Relaxed crystal structures

RbScSnO4 (Pm), relaxed in r2SCAN:
{"group": "Pm", "cell": {"a": 5.462, "b": 3.21, "c": 6.999, "beta": 107.15}, "sites": [["Rb", "1a", 0, 0, 0], ["Sc", "1a", 0.1716, 0, 0.5166], ["Sn", "1b", 0.6584, 0.5, 0.4838], ["O", "1a", 0.5696, 0, 0.65], ["O", "1a", 0.7684, 0, 0.3349], ["O", "1b", 0.0423, 0.5, 0.6577], ["O", "1b", 0.2696, 0.5, 0.3479]]}

RbInHfO4 (Pm), relaxed in r2SCAN:
{"group": "Pm", "cell": {"a": 5.578, "b": 3.251, "c": 6.984, "beta": 106.95}, "sites": [["Rb", "1a", 0, 0, 0], ["In", "1a", 0.1823, 0, 0.5195], ["Hf", "1b", 0.666, 0.5, 0.4773], ["O", "1a", 0.5878, 0, 0.6463], ["O", "1a", 0.7708, 0, 0.331], ["O", "1b", 0.0442, 0.5, 0.662], ["O", "1b", 0.283, 0.5, 0.3442]]}

RbInHfO4 (P21/m), relaxed in r2SCAN:
{"group": "P2_1/m", "cell": {"a": 5.618, "b": 6.426, "c": 6.965, "beta": 104.21}, "sites": [["Rb", "2e", 0.8064, 0.25, 0.0066], ["In", "2e", 0.0075, 0.25, 0.515], ["Hf", "2d", 0.5, 0, 0.5], ["O", "2e", 0.4044, 0.25, 0.6615], ["O", "2e", 0.606, 0.25, 0.3465], ["O", "4f", 0.8706, -0.0042, 0.658]]}

Rb4Hf4SnO12 (P-3m1), relaxed in r2SCAN:
{"group": "P-3m1", "cell": {"a": 5.828, "c": 10.319}, "sites": [["Sn", "1a", 0, 0, 0], ["Hf", "2d", "1/3", "2/3", 0.2133], ["Hf", "2d", "1/3", "2/3", 0.5225], ["Rb", "2c", 0, 0, 0.3327], ["Rb", "2d", "1/3", "2/3", 0.8797], ["O", "6i", 0.1652, 0.8348, 0.1198], ["O", "6i", 0.4897, 0.5103, 0.3777]]}

Rb4In2SnTa2O12 (P-3m1), relaxed in r2SCAN:
{"group": "P-3m1", "cell": {"a": 5.848, "c": 9.994}, "sites": [["Sn", "1a", 0, 0, 0], ["Ta", "2d", "1/3", "2/3", 0.2216], ["In", "2d", "1/3", "2/3", 0.5281], ["Rb", "2c", 0, 0, 0.3403], ["Rb", "2d", "1/3", "2/3", 0.873], ["O", "6i", 0.17, 0.83, 0.1199], ["O", "6i", 0.4852, 0.5148, 0.362]]}

Rb4InHf2SnTaO12 (P3m1), relaxed in r2SCAN:
{"group": "P3m1", "cell": {"a": 5.85, "c": 10.12}, "sites": [["Sn", "1a", 0, 0, -0.0023], ["Ta", "1b", "1/3", "2/3", 0.2187], ["In", "1b", "1/3", "2/3", 0.5244], ["Hf", "1c", "2/3", "1/3", 0.4726], ["Hf", "1c", "2/3", "1/3", 0.7823], ["Rb", "1a", 0, 0, 0.3392], ["Rb", "1a", 0, 0, 0.6633], ["Rb", "1b", "1/3", "2/3", 0.871], ["Rb", "1c", "2/3", "1/3", 0.1208], ["O", "3d", 0.1705, 0.8295, 0.1242], ["O", "3d", 0.8344, 0.1656, 0.8839], ["O", "3d", 0.4912, 0.5088, 0.3624], ["O", "3d", 0.518, 0.482, 0.6217]]}

Rb4Hf2ZrSn2O12 (P-3m1), relaxed in r2SCAN:
{"group": "P-3m1", "cell": {"a": 5.853, "c": 10.313}, "sites": [["Zr", "1a", 0, 0, 0], ["Sn", "2d", "1/3", "2/3", 0.2175], ["Hf", "2d", "1/3", "2/3", 0.5245], ["Rb", "2c", 0, 0, 0.3321], ["Rb", "2d", "1/3", "2/3", 0.8831], ["O", "6i", 0.1642, 0.8358, 0.1233], ["O", "6i", 0.488, 0.512, 0.379]]}

Rb4InHf3SbO12 (P3m1), relaxed in r2SCAN:
{"group": "P3m1", "cell": {"a": 5.84, "c": 10.095}, "sites": [["Sb", "1a", 0, 0, 0.0001], ["Hf", "1b", "1/3", "2/3", 0.2187], ["In", "1b", "1/3", "2/3", 0.5259], ["Hf", "1c", "2/3", "1/3", 0.4743], ["Hf", "1c", "2/3", "1/3", 0.7823], ["Rb", "1a", 0, 0, 0.338], ["Rb", "1a", 0, 0, 0.6611], ["Rb", "1b", "1/3", "2/3", 0.8716], ["Rb", "1c", "2/3", "1/3", 0.1237], ["O", "3d", 0.1624, 0.8376, 0.1147], ["O", "3d", 0.8384, 0.1616, 0.8855], ["O", "3d", 0.4933, 0.5067, 0.3671], ["O", "3d", 0.5175, 0.4825, 0.6281]]}

Rb4InHfZr2SbO12 (P3m1), relaxed in r2SCAN:
{"group": "P3m1", "cell": {"a": 5.86, "c": 10.162}, "sites": [["Sb", "1a", 0, 0, 0.0001], ["Zr", "1b", "1/3", "2/3", 0.2182], ["In", "1b", "1/3", "2/3", 0.5249], ["Hf", "1c", "2/3", "1/3", 0.4752], ["Zr", "1c", "2/3", "1/3", 0.7827], ["Rb", "1a", 0, 0, 0.3378], ["Rb", "1a", 0, 0, 0.6613], ["Rb", "1b", "1/3", "2/3", 0.871], ["Rb", "1c", "2/3", "1/3", 0.1243], ["O", "3d", 0.1617, 0.8383, 0.114], ["O", "3d", 0.8391, 0.1609, 0.8863], ["O", "3d", 0.4942, 0.5058, 0.3681], ["O", "3d", 0.5169, 0.4831, 0.6272]]}

Rb4InHf3SbO12 (P3m1), relaxed in PBEsol:
{"group": "P3m1", "cell": {"a": 5.834, "c": 10.099}, "sites": [["Sb", "1a", 0, 0, 0.0006], ["Hf", "1b", "1/3", "2/3", 0.2202], ["In", "1b", "1/3", "2/3", 0.5264], ["Hf", "1c", "2/3", "1/3", 0.4743], ["Hf", "1c", "2/3", "1/3", 0.7819], ["Rb", "1a", 0, 0, 0.3371], ["Rb", "1a", 0, 0, 0.6628], ["Rb", "1b", "1/3", "2/3", 0.8734], ["Rb", "1c", "2/3", "1/3", 0.1231], ["O", "3d", 0.1627, 0.8373, 0.1158], ["O", "3d", 0.838, 0.162, 0.8853], ["O", "3d", 0.4936, 0.5064, 0.3671], ["O", "3d", 0.5173, 0.4827, 0.6284]]}

Rb3BaIn2Hf2SbO12 (P3m1), relaxed in PBEsol:
{"group": "P3m1", "cell": {"a": 5.855, "c": 10.152}, "sites": [["Sb", "1a", 0, 0, -0.0038], ["Hf", "1b", "1/3", "2/3", 0.2218], ["In", "1b", "1/3", "2/3", 0.528], ["In", "1c", "2/3", "1/3", 0.48], ["Hf", "1c", "2/3", "1/3", 0.7776], ["Ba", "1a", 0, 0, 0.3278], ["Rb", "1a", 0, 0, 0.6655], ["Rb", "1b", "1/3", "2/3", 0.8724], ["Rb", "1c", "2/3", "1/3", 0.1217], ["O", "3d", 0.1585, 0.8415, 0.1204], ["O", "3d", 0.8371, 0.1629, 0.8877], ["O", "3d", 0.4892, 0.5108, 0.3628], ["O", "3d", 0.5116, 0.4884, 0.6367]]}

Rb4InHf2ZrSbO12 (P3m1), relaxed in r2SCAN:
{"group": "P3m1", "cell": {"a": 5.85, "c": 10.129}, "sites": [["Sb", "1a", 0, 0, -0.0011], ["Zr", "1b", "1/3", "2/3", 0.2183], ["In", "1b", "1/3", "2/3", 0.5269], ["Hf", "1c", "2/3", "1/3", 0.4762], ["Hf", "1c", "2/3", "1/3", 0.7825], ["Rb", "1a", 0, 0, 0.3379], ["Rb", "1a", 0, 0, 0.6612], ["Rb", "1b", "1/3", "2/3", 0.8713], ["Rb", "1c", "2/3", "1/3", 0.1243], ["O", "3d", 0.1616, 0.8384, 0.114], ["O", "3d", 0.8383, 0.1617, 0.8857], ["O", "3d", 0.494, 0.506, 0.3696], ["O", "3d", 0.5173, 0.4827, 0.6297]]}

Rb4ScHf2SnSbO12 (P3m1), relaxed in PBEsol:
{"group": "P3m1", "cell": {"a": 5.799, "c": 10.094}, "sites": [["Sb", "1a", 0, 0, 0.0001], ["Hf", "1b", "1/3", "2/3", 0.2208], ["Sc", "1b", "1/3", "2/3", 0.5253], ["Sn", "1c", "2/3", "1/3", 0.4773], ["Hf", "1c", "2/3", "1/3", 0.7807], ["Rb", "1a", 0, 0, 0.3379], ["Rb", "1a", 0, 0, 0.6608], ["Rb", "1b", "1/3", "2/3", 0.874], ["Rb", "1c", "2/3", "1/3", 0.1259], ["O", "3d", 0.1628, 0.8372, 0.115], ["O", "3d", 0.8378, 0.1622, 0.8841], ["O", "3d", 0.49, 0.51, 0.3698], ["O", "3d", 0.5121, 0.4879, 0.6275]]}

CsRb3InHf2ZrSbO12 (P3m1), relaxed in PBEsol:
{"group": "P3m1", "cell": {"a": 5.87, "c": 10.137}, "sites": [["Sb", "1a", 0, 0, 0.0005], ["Zr", "1b", "1/3", "2/3", 0.2199], ["In", "1b", "1/3", "2/3", 0.5259], ["Hf", "1c", "2/3", "1/3", 0.4737], ["Hf", "1c", "2/3", "1/3", 0.7811], ["Rb", "1a", 0, 0, 0.3375], ["Rb", "1a", 0, 0, 0.6628], ["Cs", "1b", "1/3", "2/3", 0.8689], ["Rb", "1c", "2/3", "1/3", 0.1233], ["O", "3d", 0.1615, 0.8385, 0.1167], ["O", "3d", 0.8377, 0.1623, 0.8855], ["O", "3d", 0.4938, 0.5062, 0.3679], ["O", "3d", 0.5183, 0.4817, 0.6272]]}

CsRb3InHf2ZrSbO12 (P3m1), relaxed in r2SCAN:
{"group": "P3m1", "cell": {"a": 5.882, "c": 10.152}, "sites": [["Sb", "1a", 0, 0, -0.0004], ["Zr", "1b", "1/3", "2/3", 0.2182], ["In", "1b", "1/3", "2/3", 0.5254], ["Hf", "1c", "2/3", "1/3", 0.4742], ["Hf", "1c", "2/3", "1/3", 0.7814], ["Rb", "1a", 0, 0, 0.3383], ["Rb", "1a", 0, 0, 0.6611], ["Cs", "1b", "1/3", "2/3", 0.8675], ["Rb", "1c", "2/3", "1/3", 0.1239], ["O", "3d", 0.1607, 0.8393, 0.1154], ["O", "3d", 0.838, 0.162, 0.8857], ["O", "3d", 0.4937, 0.5063, 0.3685], ["O", "3d", 0.5186, 0.4814, 0.627]]}

CsRb3InHf2ZrSbO12 (P1), relaxed in r2SCAN:
{"group": "P1", "cell": {"a": 5.604, "b": 9.654, "c": 7.577, "alpha": 112.13, "beta": 105.56, "gamma": 89.91}, "sites": [["Cs", "1a", 0.8414, -0.0589, 0.0819], ["Rb", "1a", 0.1707, 0.1802, -0.0671], ["Rb", "1a", 0.7116, 0.424, 0.0189], ["Rb", "1a", 0.304, 0.7012, 0.0031], ["In", "1a", 0.505, 0.5679, 0.5096], ["Sb", "1a", 0.5033, 0.2262, 0.5005], ["Zr", "1a", 0.5078, 0.9107, 0.5272], ["Hf", "1a", 0.0049, 0.3913, 0.5082], ["Hf", "1a", 0.0061, 0.7405, 0.5125], ["O", "1a", 0.4634, 0.1343, 0.6873], ["O", "1a", 0.3956, 0.4337, 0.6678], ["O", "1a", 0.3872, 0.7861, 0.6826], ["O", "1a", 0.5357, 0.0189, 0.3349], ["O", "1a", 0.6159, 0.337, 0.3426], ["O", "1a", 0.6263, 0.689, 0.3491], ["O", "1a", 0.857, 0.2966, 0.6619], ["O", "1a", 0.9059, 0.6036, 0.6617], ["O", "1a", 0.8744, 0.9203, 0.6801], ["O", "1a", 0.1541, 0.211, 0.3447], ["O", "1a", 0.105, 0.5173, 0.3593], ["O", "1a", 0.1454, 0.82, 0.35]]}

CsRb3InHf2ZrSbO12 (P1), relaxed in PBEsol:
{"group": "P1", "cell": {"a": 5.601, "b": 9.639, "c": 7.51, "alpha": 112.45, "beta": 105.57, "gamma": 89.88}, "sites": [["Cs", "1a", 0.8449, -0.06, 0.0843], ["Rb", "1a", 0.1663, 0.1799, -0.0705], ["Rb", "1a", 0.7089, 0.4232, 0.0189], ["Rb", "1a", 0.307, 0.7049, 0.0035], ["In", "1a", 0.5049, 0.5676, 0.5092], ["Sb", "1a", 0.5032, 0.2249, 0.4992], ["Zr", "1a", 0.5083, 0.9099, 0.5291], ["Hf", "1a", 0.0051, 0.3919, 0.5085], ["Hf", "1a", 0.006, 0.7409, 0.5125], ["O", "1a", 0.4634, 0.1338, 0.69], ["O", "1a", 0.3956, 0.4352, 0.6706], ["O", "1a", 0.3884, 0.7875, 0.6858], ["O", "1a", 0.5368, 0.0151, 0.3321], ["O", "1a", 0.6156, 0.3364, 0.3388], ["O", "1a", 0.6255, 0.6889, 0.3469], ["O", "1a", 0.8584, 0.297, 0.6642], ["O", "1a", 0.9077, 0.6053, 0.6654], ["O", "1a", 0.8744, 0.9213, 0.6842], ["O", "1a", 0.1523, 0.2092, 0.3403], ["O", "1a", 0.1031, 0.5166, 0.3557], ["O", "1a", 0.1463, 0.82, 0.3488]]}
